Relaxed surfaces of Pd2Si (P-62m)

Miller indices refer to the conventional cell with roughly a = 6.5 Å, c = 3.4 Å. A slab's termination, or an adsorbate's site, needn't be the most stable one. Unless it was free, the lattice is the bulk crystal's, which may come from another functional.

A (0001) slab (18 Pd and 9 Si atoms), relaxed in r2SCAN with the first 14 atoms held:
27
Lattice="6.4633 0 0 -3.2317 5.5974 0 0 0 23.0562" pbc="T T F"
Pd 1.778 0 5.912
Pd -0.889 1.539 5.912
Pd 2.343 4.058 5.912
Si 3.232 1.866 6.194
Si 0 3.732 6.194
Si 0 0 7.565
Pd 3.951 0 7.636
Pd 1.256 2.176 7.636
Pd -1.975 3.421 7.636
Pd 1.71 0 9.4
Pd -0.855 1.481 9.4
Si 3.232 1.866 9.4
Si 0 3.732 9.4
Pd 2.377 4.117 9.4
Pd 3.924 0 11.12
Pd 1.27 2.199 11.12
Pd -1.962 3.398 11.12
Si 0 0 11.169
Pd 1.739 0 12.885
Pd -0.87 1.506 12.885
Pd 2.362 4.091 12.885
Si 3.232 1.866 13.118
Si 0 3.732 13.118
Si 0 0 14.634
Pd 4.008 0 14.557
Pd 1.228 2.127 14.557
Pd -2.004 3.471 14.557

A (0001) slab (18 Pd and 9 Si atoms), relaxed in r2SCAN with the first 13 atoms held:
27
Lattice="6.4633 0 0 -3.2317 5.5974 0 0 0 23.0562" pbc="T T F"
Si 0 0 5.905
Pd 4.001 0 5.99
Pd 1.231 2.132 5.99
Pd -2.001 3.465 5.99
Si 3.232 1.866 7.434
Si 0 3.732 7.434
Pd 1.73 0 7.656
Pd -0.865 1.498 7.656
Pd 2.367 4.099 7.656
Si 0 0 9.4
Pd 3.919 0 9.4
Pd 1.272 2.204 9.4
Pd -1.959 3.394 9.4
Si 3.232 1.866 10.99
Si 0 3.732 10.99
Pd 1.705 0 11.177
Pd -0.852 1.476 11.177
Pd 2.379 4.121 11.177
Pd 3.944 0 12.912
Pd 1.26 2.182 12.912
Pd -1.972 3.415 12.912
Si 0 0 13.005
Si 3.232 1.866 14.315
Si 0 3.732 14.315
Pd 1.78 0 14.638
Pd -0.89 1.542 14.638
Pd 2.342 4.056 14.638

A (0001) slab with CO added as an adsorbate (1 C, 1 O, 18 Pd and 9 Si atoms), relaxed in r2SCAN with the first 14 atoms held:
29
Lattice="6.4633 0 0 -3.2317 5.5974 0 0 0 23.0562" pbc="T T F"
Pd 1.778 0 5.912
Pd -0.889 1.539 5.912
Pd 2.343 4.058 5.912
Si 3.232 1.866 6.194
Si 0 3.732 6.194
Si 0 0 7.565
Pd 3.951 0 7.636
Pd 1.256 2.176 7.636
Pd -1.975 3.421 7.636
Pd 1.71 0 9.4
Pd -0.855 1.481 9.4
Si 3.232 1.866 9.4
Si 0 3.732 9.4
Pd 2.377 4.117 9.4
Pd 1.278 2.211 11.093
Pd 4.496 3.405 11.145
Pd 0.701 5.597 11.146
Si 3.223 5.581 11.152
Pd 1.71 0.062 12.871
Pd -0.8 1.512 12.871
Pd 2.341 4.055 12.912
Si 3.281 1.864 12.999
Si -0.027 3.773 12.999
Pd 3.993 0.043 14.502
Pd -1.96 3.478 14.5
Si 3.227 5.588 14.637
Pd 1.195 2.083 14.75
C 1.494 2.562 16.606
O 1.634 2.768 17.718

A (0001) slab with CO added as an adsorbate (1 C, 1 O, 18 Pd and 9 Si atoms), relaxed in r2SCAN with the first 14 atoms held:
29
Lattice="6.4633 0 0 -3.2317 5.5974 0 0 0 23.0562" pbc="T T F"
Pd 1.778 0 5.912
Pd -0.889 1.539 5.912
Pd 2.343 4.058 5.912
Si 3.232 1.866 6.194
Si 0 3.732 6.194
Si 0 0 7.565
Pd 3.951 0 7.636
Pd 1.256 2.176 7.636
Pd -1.975 3.421 7.636
Pd 1.71 0 9.4
Pd -0.855 1.481 9.4
Si 3.232 1.866 9.4
Si 0 3.732 9.4
Pd 2.377 4.117 9.4
Pd 1.231 2.223 11.146
Pd -1.922 3.42 11.146
Pd 0.692 5.552 11.146
Si 0 0 11.154
Si 0 3.732 12.732
Pd 1.712 0.103 12.906
Pd 5.518 1.431 12.906
Pd 2.465 4.063 12.906
Si 3.232 1.866 13.04
Pd 0.962 2.315 14.634
Pd -1.708 3.607 14.634
Pd 0.746 5.273 14.634
Si 0 0 14.657
C 0 3.732 15.942
O 0 3.732 17.111
